Relaxed structures from a DFT study of H on N's site in Al7BN8 (Cm)

They can include metastable forms and reference structures, such as a clean host or a free molecule. Learned potentials proposed many of the starting structures, and made any amorphous part.

A periodic cell (Al42B6HN47, charge +2), relaxed in DD-RSH-CAM:
96
Lattice="9.7657 0 0.0055 4.8829 -9.1373 0.0027 -0.0177 0 -10.5579" pbc="T T T"
Al 5.019 -6.086 -10.547
N 12.906 -6.092 -10.528
Al 9.902 -3.052 -10.545
N 8.023 -3.047 -10.53
N 3.124 -0.001 -10.539
Al 5 0 -10.545
Al 12.225 -7.582 -9.687
Al 7.342 -1.557 -9.691
N 5.494 -7.653 -9.608
Al 7.386 -7.662 -9.644
N 10.361 -7.586 -9.643
Al 2.487 -4.604 -9.647
N 10.37 -4.589 -9.623
N 5.487 -4.548 -9.626
Al 7.37 -4.535 -9.644
N 5.477 -1.552 -9.646
Al 2.503 -1.477 -9.646
N 10.376 -1.484 -9.604
Al 9.925 -7.6 -7.86
Al 4.799 -7.454 -7.944
Al 4.957 -4.575 -7.852
Al 9.84 -4.563 -7.85
Al 9.682 -1.683 -7.94
Al 5.041 -1.537 -7.862
N 7.973 -7.8 -7.766
N 12.736 -7.479 -7.811
N 3.034 -4.682 -7.788
N 7.918 -4.457 -7.785
N 7.851 -1.662 -7.815
N 3.089 -1.34 -7.769
N 5.545 -6.124 -6.996
Al 7.393 -6.112 -6.966
N 10.592 -6.066 -6.991
B 12.198 -6.044 -6.965
N 5.707 -3.07 -6.994
B 7.315 -3.093 -6.97
Al 2.509 -3.026 -6.968
N 10.427 -3.013 -6.993
H 0.321 -0.002 -7.022
B 3.011 -0.001 -7.003
N 5.548 0.001 -6.987
Al 7.381 -0.001 -6.982
N 3.028 -0.001 -5.468
N 12.741 -6.086 -5.401
N 7.858 -3.053 -5.404
Al 4.872 -6.091 -5.274
N 8.014 -6.092 -5.253
N 3.131 -3.046 -5.254
Al 9.754 -3.047 -5.271
Al 9.889 -6.079 -5.239
Al 5.005 -3.058 -5.241
Al 4.953 0 -5.243
N 7.963 0 -5.24
Al 0.007 -0.001 -5.12
N 5.507 -7.606 -4.379
Al 7.398 -7.578 -4.373
N 5.492 -4.607 -4.356
Al 7.373 -4.61 -4.352
Al 2.49 -4.529 -4.354
N 10.375 -4.53 -4.353
Al 2.515 -1.56 -4.375
N 10.39 -1.532 -4.376
N 10.372 -7.625 -4.344
Al 12.239 -7.623 -4.345
N 5.49 -1.512 -4.346
Al 7.356 -1.515 -4.347
Al 4.967 -7.622 -2.567
Al 9.843 -7.598 -2.562
Al 4.962 -4.554 -2.574
Al 9.844 -4.584 -2.571
Al 4.96 -1.539 -2.564
Al 9.85 -1.517 -2.563
N 12.815 -7.739 -2.52
N 7.923 -7.494 -2.527
N 7.924 -4.708 -2.511
N 3.042 -4.431 -2.513
N 3.04 -1.645 -2.529
N 7.933 -1.4 -2.522
N 5.72 -6.094 -1.738
B 7.342 -6.092 -1.725
N 10.434 -6.088 -1.706
Al 12.273 -6.084 -1.695
Al 7.39 -3.055 -1.698
B 2.459 -3.047 -1.727
N 5.552 -3.049 -1.709
N 10.603 -3.043 -1.735
N 0.665 0 -1.715
Al 2.505 -0.001 -1.707
N 5.719 0.001 -1.738
B 7.342 -0.001 -1.73
N 7.864 -6.1 -0.108
N 2.981 -3.04 -0.11
N 7.87 -0.001 -0.131
Al 9.762 -6.082 0
Al 4.879 -3.056 -0.003
Al 9.762 -0.001 -0.001

A periodic cell (Al42B6HN47, charge +1, net moment 1 μB), relaxed in DD-RSH-CAM:
96
Lattice="9.7657 0 0.0055 4.8829 -9.1373 0.0027 -0.0177 0 -10.5579" pbc="T T T"
Al 4.849 -3.055 -10.553
Al 5.004 -6.093 -10.534
Al 9.732 -6.084 -10.55
N 12.89 -6.09 -10.524
N 8.007 -3.049 -10.527
Al 9.887 -3.046 -10.531
N 3.107 0 -10.523
Al 4.984 -0.001 -10.534
Al 9.736 -0.001 -10.544
Al 12.212 -7.577 -9.672
Al 7.328 -1.563 -9.676
N 5.482 -7.653 -9.599
Al 7.378 -7.654 -9.618
N 10.35 -7.586 -9.64
Al 2.474 -4.601 -9.64
N 10.357 -4.589 -9.621
N 5.475 -4.55 -9.623
Al 7.358 -4.537 -9.637
N 5.466 -1.553 -9.643
Al 2.494 -1.484 -9.62
N 10.364 -1.485 -9.596
Al 4.793 -7.521 -7.91
Al 9.673 -1.618 -7.907
N 7.979 -7.755 -7.776
Al 9.889 -7.614 -7.846
N 12.709 -7.446 -7.803
N 3.016 -4.684 -7.785
Al 4.938 -4.588 -7.847
Al 9.821 -4.55 -7.844
N 7.9 -4.454 -7.783
N 7.823 -1.696 -7.808
Al 5.005 -1.523 -7.849
N 3.094 -1.382 -7.777
H 6.262 -9.133 -6.98
B 7.603 -9.136 -6.976
N 5.528 -6.139 -6.994
Al 7.381 -6.117 -6.971
N 10.574 -6.061 -6.99
B 12.179 -6.054 -6.981
N 5.688 -3.078 -6.992
B 7.295 -3.083 -6.986
Al 2.497 -3.02 -6.973
N 10.41 -2.999 -6.991
N 5.562 0 -6.983
Al 7.395 -0.001 -6.981
N 12.733 -6.085 -5.389
N 7.85 -3.053 -5.393
N 3.051 0 -5.392
Al 4.863 -6.096 -5.272
Al 9.745 -3.043 -5.269
Al 4.933 0 -5.254
N 8.001 -6.095 -5.246
Al 9.878 -6.08 -5.237
Al 4.994 -3.058 -5.24
N 3.118 -3.043 -5.248
Al 0.021 -0.002 -5.175
N 7.957 -0.001 -5.227
N 5.498 -7.611 -4.377
Al 7.394 -7.592 -4.363
Al 7.364 -4.61 -4.354
Al 2.481 -4.527 -4.355
Al 2.511 -1.546 -4.365
N 10.381 -1.528 -4.374
N 10.368 -7.622 -4.336
Al 12.232 -7.625 -4.342
N 5.482 -4.609 -4.35
N 10.365 -4.53 -4.347
N 5.485 -1.516 -4.339
Al 7.349 -1.514 -4.345
Al 4.956 -7.629 -2.569
Al 9.834 -7.599 -2.558
Al 4.95 -4.559 -2.569
Al 9.833 -4.58 -2.566
Al 4.951 -1.54 -2.561
Al 9.839 -1.51 -2.566
N 12.804 -7.74 -2.511
N 7.913 -7.49 -2.51
N 7.913 -4.706 -2.509
N 3.031 -4.433 -2.51
N 3.03 -1.648 -2.513
N 7.921 -1.399 -2.514
N 5.706 -6.099 -1.732
B 7.333 -6.097 -1.713
N 10.425 -6.086 -1.701
Al 12.264 -6.083 -1.691
N 5.542 -3.052 -1.704
Al 7.382 -3.055 -1.694
B 2.45 -3.041 -1.716
N 10.589 -3.039 -1.729
N 0.655 0 -1.705
Al 2.496 0 -1.691
N 5.707 0 -1.73
B 7.332 0 -1.72
N 7.851 -6.097 -0.107
N 2.968 -3.041 -0.109
N 7.859 -0.001 -0.117

A periodic cell (Al42B6HN47), relaxed in DD-RSH-CAM:
96
Lattice="9.7657 0 0.0055 4.8829 -9.1373 0.0027 -0.0177 0 -10.5579" pbc="T T T"
Al 5.004 -6.108 -10.517
Al 9.731 -6.082 -10.547
N 12.89 -6.084 -10.525
Al 4.847 -3.057 -10.55
N 8.007 -3.055 -10.529
Al 9.887 -3.031 -10.515
N 3.107 0 -10.52
Al 4.986 -0.001 -10.531
Al 9.744 -0.001 -10.529
N 10.362 -7.583 -9.654
Al 12.22 -7.57 -9.663
N 5.477 -1.555 -9.656
Al 7.336 -1.571 -9.667
N 5.479 -7.658 -9.575
Al 7.378 -7.652 -9.604
Al 2.472 -4.598 -9.636
N 5.473 -4.553 -9.623
N 10.356 -4.585 -9.621
Al 7.356 -4.54 -9.634
Al 2.495 -1.485 -9.606
N 10.362 -1.48 -9.572
Al 5.038 -1.532 -7.851
N 8.035 -7.726 -7.796
Al 4.778 -7.641 -7.843
Al 9.922 -7.604 -7.849
N 12.677 -7.413 -7.802
N 3.011 -4.677 -7.786
Al 4.932 -4.62 -7.845
N 7.895 -4.462 -7.785
Al 9.815 -4.518 -7.842
N 7.792 -1.73 -7.809
Al 9.659 -1.499 -7.84
N 3.15 -1.408 -7.796
H 6.431 -9.129 -7.044
B 7.631 -9.135 -6.999
N 5.523 -6.173 -7.001
Al 7.381 -6.131 -6.981
B 12.169 -6.052 -6.998
N 10.569 -6.035 -6.988
N 5.681 -3.101 -6.989
B 7.285 -3.085 -7.002
Al 2.497 -3.006 -6.982
N 10.406 -2.966 -6.997
N 5.582 0.001 -6.987
Al 7.43 -0.002 -6.973
N 12.731 -6.083 -5.383
N 7.848 -3.055 -5.386
N 3.085 0 -5.38
Al 4.863 -6.112 -5.278
Al 9.745 -3.027 -5.275
Al 4.953 0 -5.257
Al 9.74 -0.003 -5.279
N 7.992 -6.098 -5.247
Al 9.868 -6.074 -5.24
Al 4.985 -3.064 -5.242
N 3.109 -3.04 -5.249
N 7.9 -0.001 -5.187
N 5.486 -7.635 -4.392
Al 7.385 -7.608 -4.376
Al 7.359 -4.612 -4.359
Al 2.477 -4.526 -4.361
Al 2.502 -1.53 -4.378
N 10.369 -1.505 -4.388
N 10.362 -7.609 -4.331
Al 12.222 -7.62 -4.331
N 5.476 -4.617 -4.35
N 10.359 -4.522 -4.347
N 5.479 -1.529 -4.333
Al 7.339 -1.519 -4.334
Al 4.953 -7.64 -2.584
Al 9.825 -7.595 -2.559
Al 4.946 -4.566 -2.568
Al 9.829 -4.573 -2.566
Al 4.942 -1.543 -2.562
Al 9.836 -1.5 -2.58
N 12.8 -7.737 -2.5
N 7.905 -7.492 -2.511
N 7.908 -4.706 -2.51
N 3.026 -4.433 -2.512
N 3.022 -1.647 -2.514
N 7.917 -1.402 -2.503
N 5.699 -6.108 -1.728
B 7.327 -6.102 -1.712
N 10.42 -6.081 -1.701
Al 12.261 -6.082 -1.688
N 5.537 -3.057 -1.704
Al 7.378 -3.057 -1.692
B 2.444 -3.037 -1.714
N 10.582 -3.031 -1.725
N 0.651 -0.001 -1.698
Al 2.49 -0.001 -1.686
N 5.702 0 -1.731
B 7.331 0 -1.711
N 7.849 -6.098 -0.111
N 2.966 -3.04 -0.112
N 7.863 -0.001 -0.11

A periodic cell (Al42B6HN47, charge -1, net moment 1 μB), relaxed in DD-RSH-CAM:
96
Lattice="9.7657 0 0.0055 4.8829 -9.1373 0.0027 -0.0177 0 -10.5579" pbc="T T T"
Al 5.015 -6.102 -10.526
N 12.897 -6.089 -10.535
N 8.015 -3.049 -10.539
Al 9.898 -3.036 -10.526
N 3.127 0 -10.535
Al 5.006 0 -10.545
Al 9.736 -0.001 -10.488
N 10.385 -7.583 -9.67
N 5.5 -1.554 -9.673
Al 7.368 -1.55 -9.655
N 5.514 -7.629 -9.605
Al 7.394 -7.646 -9.626
Al 12.253 -7.588 -9.65
Al 2.483 -4.599 -9.645
N 10.366 -4.589 -9.632
N 5.483 -4.548 -9.633
Al 7.366 -4.537 -9.642
Al 2.512 -1.492 -9.629
N 10.398 -1.51 -9.605
Al 4.755 -7.729 -7.871
Al 9.951 -7.596 -7.863
Al 4.93 -4.644 -7.854
Al 9.814 -4.492 -7.851
Al 5.069 -1.541 -7.865
Al 9.634 -1.412 -7.875
N 8.062 -7.727 -7.821
N 12.658 -7.341 -7.781
N 3.012 -4.651 -7.799
N 7.896 -4.485 -7.796
N 7.773 -1.799 -7.788
N 3.179 -1.408 -7.822
H 6.433 -9.135 -7.157
B 2.754 0.001 -7.062
N 5.516 -6.211 -7.025
Al 7.374 -6.151 -7.001
N 10.559 -6.013 -6.997
B 12.168 -6.037 -7.008
N 5.673 -3.124 -6.997
B 7.283 -3.1 -7.012
Al 2.491 -2.985 -7.003
N 10.399 -2.924 -7.021
N 5.605 0.001 -7.008
Al 7.475 0 -7.018
N 12.728 -6.071 -5.382
N 7.844 -3.066 -5.386
N 3.069 0.001 -5.416
Al 14.614 -9.134 -5.277
Al 4.861 -6.133 -5.298
N 7.983 -6.103 -5.261
Al 9.858 -6.066 -5.257
Al 4.974 -3.071 -5.258
N 3.099 -3.034 -5.263
Al 9.743 -3.004 -5.296
Al 4.952 0 -5.287
N 7.879 0 -5.196
N 5.482 -7.629 -4.367
Al 7.374 -7.612 -4.389
N 10.351 -7.605 -4.351
Al 12.216 -7.617 -4.35
N 5.471 -4.623 -4.367
Al 7.355 -4.614 -4.373
Al 2.473 -4.522 -4.375
N 10.354 -4.513 -4.365
Al 2.491 -1.524 -4.393
N 5.468 -1.531 -4.354
Al 7.333 -1.52 -4.353
N 10.365 -1.506 -4.368
Al 4.952 -7.641 -2.575
Al 9.823 -7.595 -2.577
Al 4.949 -4.568 -2.585
Al 9.831 -4.57 -2.583
Al 4.94 -1.542 -2.58
Al 9.835 -1.496 -2.574
N 12.798 -7.729 -2.519
N 7.906 -7.493 -2.523
N 7.91 -4.706 -2.523
N 3.028 -4.431 -2.525
N 3.022 -1.644 -2.527
N 7.916 -1.408 -2.523
N 5.696 0.001 -1.755
N 5.705 -6.098 -1.736
B 7.334 -6.096 -1.723
N 10.424 -6.08 -1.72
Al 12.266 -6.085 -1.697
N 5.541 -3.056 -1.723
Al 7.383 -3.051 -1.701
B 2.451 -3.041 -1.726
N 10.588 -3.038 -1.735
N 0.647 0 -1.683
Al 2.485 0 -1.691
B 7.335 0.001 -1.726
N 7.854 0 -0.175
N 7.87 -6.091 -0.13
N 2.987 -3.047 -0.133
Al 9.767 -6.083 -0.001
Al 4.884 -3.055 -0.004

A periodic cell (Al42B6HN47, charge -2), relaxed in DD-RSH-CAM:
96
Lattice="9.7657 0 0.0055 4.8829 -9.1373 0.0027 -0.0177 0 -10.5579" pbc="T T T"
Al 9.765 -6.092 -10.55
Al 4.882 -3.045 -10.553
Al 5.032 0 -10.553
Al 5.013 -6.111 -10.517
N 12.899 -6.122 -10.518
N 8.016 -3.014 -10.521
Al 9.896 -3.026 -10.515
N 3.142 0 -10.535
Al 9.692 0 -10.466
N 10.404 -7.59 -9.668
N 5.519 -1.547 -9.672
Al 12.296 -7.685 -9.599
N 5.528 -7.631 -9.597
Al 7.404 -7.647 -9.621
Al 2.487 -4.619 -9.639
N 10.367 -4.587 -9.63
N 5.485 -4.549 -9.632
Al 7.371 -4.517 -9.636
Al 2.522 -1.491 -9.623
Al 7.412 -1.452 -9.603
N 10.411 -1.507 -9.593
Al 4.708 -7.726 -7.882
Al 9.979 -7.588 -7.863
Al 4.924 -4.647 -7.851
Al 5.097 -1.549 -7.865
Al 9.588 -1.412 -7.88
N 8.079 -7.728 -7.819
N 3.01 -4.617 -7.794
N 7.895 -4.52 -7.791
Al 9.808 -4.489 -7.848
N 3.197 -1.408 -7.82
N 12.639 -7.248 -7.729
N 7.754 -1.891 -7.737
H 6.453 -9.135 -7.177
B 7.651 -9.136 -7.076
Al 7.492 0 -7.113
N 5.511 -6.214 -7.023
Al 7.369 -6.168 -6.999
N 10.549 -5.99 -6.981
B 12.168 -5.994 -6.982
N 5.664 -3.147 -6.981
B 7.284 -3.144 -6.986
Al 2.486 -2.968 -7.001
N 10.394 -2.922 -7.018
N 5.609 0.001 -7.016
N 12.726 -6.042 -5.363
N 7.843 -3.095 -5.367
N 3.073 0 -5.412
Al 4.857 -6.132 -5.297
N 7.973 -6.107 -5.251
Al 9.847 -6.057 -5.253
Al 4.963 -3.08 -5.254
N 3.089 -3.03 -5.254
Al 9.739 -3.005 -5.294
Al 4.96 0 -5.299
Al 9.716 0 -5.325
N 7.864 0 -5.24
N 5.479 -7.639 -4.38
Al 7.368 -7.619 -4.39
N 10.346 -7.6 -4.362
Al 12.214 -7.614 -4.387
N 5.465 -4.627 -4.352
Al 7.35 -4.622 -4.353
Al 2.467 -4.515 -4.355
Al 2.485 -1.518 -4.392
N 5.464 -1.537 -4.365
Al 7.331 -1.523 -4.389
N 10.362 -1.498 -4.378
N 10.348 -4.509 -4.349
N 12.796 -7.719 -2.569
Al 4.947 -7.648 -2.584
Al 9.819 -7.594 -2.588
Al 4.946 -4.569 -2.571
Al 9.828 -4.568 -2.568
Al 4.936 -1.542 -2.591
Al 9.831 -1.489 -2.582
N 7.914 -1.419 -2.572
N 7.902 -7.493 -2.523
N 7.908 -4.704 -2.506
N 3.025 -4.433 -2.508
N 3.019 -1.644 -2.526
N 10.563 -9.136 -1.785
B 7.337 0.001 -1.786
N 5.704 -6.102 -1.731
B 7.336 -6.093 -1.712
N 10.426 -6.085 -1.719
Al 12.27 -6.108 -1.685
N 5.543 -3.051 -1.722
B 2.454 -3.044 -1.715
Al 7.387 -3.029 -1.689
N 10.587 -3.033 -1.729
N 0.644 0 -1.677
Al 2.482 0 -1.682
N 7.836 0 -0.316
N 7.878 -6.086 -0.126
N 2.995 -3.051 -0.129
